Relaxed crystal structures

Mg2TeO4F2 (C2/m), relaxed in r2SCAN:
{"group": "C2/m", "cell": {"a": 14.438, "b": 3.077, "c": 4.733, "beta": 94.38}, "sites": [["Te", "2a", 0, 0, 0], ["Mg", "4i", 0.6575, 0, 0.5064], ["O", "4i", 0.5622, 0, 0.8225], ["O", "4i", 0.0915, 0, 0.2955], ["F", "4i", 0.2239, 0, 0.6956]]}

MgSeO4 (Cmmm), relaxed in r2SCAN:
{"group": "Cmmm", "cell": {"a": 6.758, "b": 6.108, "c": 2.897}, "sites": [["Se", "2a", 0, 0, 0], ["Mg", "2c", 0.5, 0, 0.5], ["O", "4h", 0.1804, 0, 0.5], ["O", "4i", 0, 0.2794, 0]]}

MgGeO2F2 (Cmmm), relaxed in r2SCAN:
{"group": "Cmmm", "cell": {"a": 6.457, "b": 6.731, "c": 2.823}, "sites": [["Ge", "2a", 0, 0, 0], ["Mg", "2c", 0.5, 0, 0.5], ["O", "4h", 0.1864, 0, 0.5], ["F", "4i", 0, 0.2959, 0]]}
